Relaxed crystal structures

InGaSeS (P-3m1), relaxed in rev-vdW-DF2:
{"group": "P-3m1", "cell": {"a": 3.84, "c": 16.256}, "sites": [["In", "2d", "1/3", "2/3", 0.1672], ["Ga", "2d", "1/3", "2/3", 0.3294], ["Se", "2d", "1/3", "2/3", 0.5986], ["S", "2d", "1/3", "2/3", 0.9075]]}

InGaSe2 (I4/mcm), relaxed in rev-vdW-DF2:
{"group": "I4/mcm", "cell": {"a": 8.017, "c": 6.388}, "sites": [["In", "4a", 0, 0, 0.25], ["Ga", "4b", 0, 0.5, 0.25], ["Se", "8h", 0.1654, 0.6654, 0]]}

InS (Pnnm), relaxed in rev-vdW-DF2:
{"group": "Pnnm", "cell": {"a": 4.391, "b": 10.837, "c": 3.983}, "sites": [["In", "4g", 0.1166, 0.1203, 0], ["S", "4g", 0.9904, 0.349, 0]]}

InGaS2 (R3m), relaxed in rev-vdW-DF2:
{"group": "R3m", "cell": {"a": 3.744, "c": 23.815}, "sites": [["In", "3a", 0, 0, 0], ["Ga", "3a", 0, 0, 0.1107], ["S", "3a", 0, 0, 0.8207], ["S", "3a", 0, 0, 0.6131]]}

InGa3Se2S2 (P3m1), relaxed in rev-vdW-DF2:
{"group": "P3m1", "cell": {"a": 3.77, "c": 16.054}, "sites": [["S", "1c", "2/3", "1/3", 0], ["In", "1b", "1/3", "2/3", 0.0788], ["Ga", "1b", "1/3", "2/3", 0.2428], ["Se", "1c", "2/3", "1/3", 0.3171], ["S", "1b", "1/3", "2/3", 0.5145], ["Ga", "1c", "2/3", "1/3", 0.5784], ["Ga", "1c", "2/3", "1/3", 0.7316], ["Se", "1b", "1/3", "2/3", 0.8055]]}

InGa2Se3 (C2/m), relaxed in rev-vdW-DF2:
{"group": "C2/m", "cell": {"a": 16.823, "b": 3.879, "c": 10.003, "beta": 100.45}, "sites": [["In", "4i", 0.0719, 0, 0.5941], ["Ga", "4i", 0.749, 0, 0.8009], ["Ga", "4i", 0.639, 0, 0.9319], ["Se", "4i", 0.6751, 0, 0.5621], ["Se", "4i", 0.0474, 0, 0.8534], ["Se", "4i", 0.3451, 0, 0.8165]]}

KInI2 (P4/mmm), relaxed in rev-vdW-DF2:
{"group": "P4/mmm", "cell": {"a": 4.216, "c": 8.402}, "sites": [["In", "1a", 0, 0, 0], ["K", "1b", 0, 0, 0.5], ["I", "2h", 0.5, 0.5, 0.2498]]}

InGa2AlSe4 (P3m1), relaxed in rev-vdW-DF2:
{"group": "P3m1", "cell": {"a": 3.842, "c": 16.404}, "sites": [["Se", "1c", "2/3", "1/3", 0], ["In", "1b", "1/3", "2/3", 0.086], ["Al", "1b", "1/3", "2/3", 0.2489], ["Se", "1c", "2/3", "1/3", 0.3175], ["Se", "1b", "1/3", "2/3", 0.5152], ["Ga", "1c", "2/3", "1/3", 0.5864], ["Ga", "1c", "2/3", "1/3", 0.7363], ["Se", "1b", "1/3", "2/3", 0.8067]]}

InGaS2 (I4/mcm), relaxed in rev-vdW-DF2:
{"group": "I4/mcm", "cell": {"a": 7.489, "c": 6.573}, "sites": [["Ga", "4a", 0, 0, 0.25], ["In", "4b", 0, 0.5, 0.25], ["S", "8h", 0.179, 0.679, 0]]}

InGaS2 (I4/mcm), relaxed in rev-vdW-DF2:
{"group": "I4/mcm", "cell": {"a": 7.885, "c": 5.967}, "sites": [["In", "4c", 0, 0, 0], ["Ga", "4b", 0, 0.5, 0.25], ["S", "8h", 0.1578, 0.6578, 0]]}

InAlS2 (I4/mcm), relaxed in rev-vdW-DF2:
{"group": "I4/mcm", "cell": {"a": 7.885, "c": 5.885}, "sites": [["In", "4c", 0, 0, 0], ["Al", "4b", 0, 0.5, 0.25], ["S", "8h", 0.1553, 0.6553, 0]]}

YInSe2 (R-3m), relaxed in rev-vdW-DF2:
{"group": "R-3m", "cell": {"a": 4.114, "c": 23.078}, "sites": [["In", "3a", 0, 0, 0], ["Y", "3b", 0, 0, 0.5], ["Se", "6c", 0, 0, 0.2366]]}

InS (C2/m), relaxed in rev-vdW-DF2:
{"group": "I2/m", "cell": {"a": 4.342, "b": 3.987, "c": 10.921, "beta": 90.99}, "sites": [["In", "4i", 0.131, 0, 0.1174], ["S", "4i", -0.0086, 0, 0.3445]]}

InGaSe2 (Cm), relaxed in rev-vdW-DF2:
{"group": "Im", "cell": {"a": 4.802, "b": 3.974, "c": 10.625, "beta": 95.43}, "sites": [["In", "2a", 0.135, 0, 0.112], ["Ga", "2a", 0.8244, 0, 0.8906], ["Se", "2a", -0.0002, 0, 0.3569], ["Se", "2a", 0.0027, 0, 0.6767]]}

InGa3SeS3 (P3m1), relaxed in rev-vdW-DF2:
{"group": "P3m1", "cell": {"a": 3.722, "c": 15.917}, "sites": [["S", "1c", "2/3", "1/3", 0], ["In", "1b", "1/3", "2/3", 0.0811], ["Ga", "1b", "1/3", "2/3", 0.2467], ["S", "1c", "2/3", "1/3", 0.3122], ["S", "1b", "1/3", "2/3", 0.5071], ["Ga", "1c", "2/3", "1/3", 0.5728], ["Ga", "1c", "2/3", "1/3", 0.7272], ["Se", "1b", "1/3", "2/3", 0.8031]]}

InGa3SeS3 (P3m1), relaxed in vdW-DF-cx:
{"group": "P3m1", "cell": {"a": 3.691, "c": 15.869}, "sites": [["S", "1c", "2/3", "1/3", 0], ["In", "1b", "1/3", "2/3", 0.0818], ["Ga", "1b", "1/3", "2/3", 0.2469], ["S", "1c", "2/3", "1/3", 0.3128], ["S", "1b", "1/3", "2/3", 0.5074], ["Ga", "1c", "2/3", "1/3", 0.5736], ["Ga", "1c", "2/3", "1/3", 0.7275], ["Se", "1b", "1/3", "2/3", 0.8039]]}
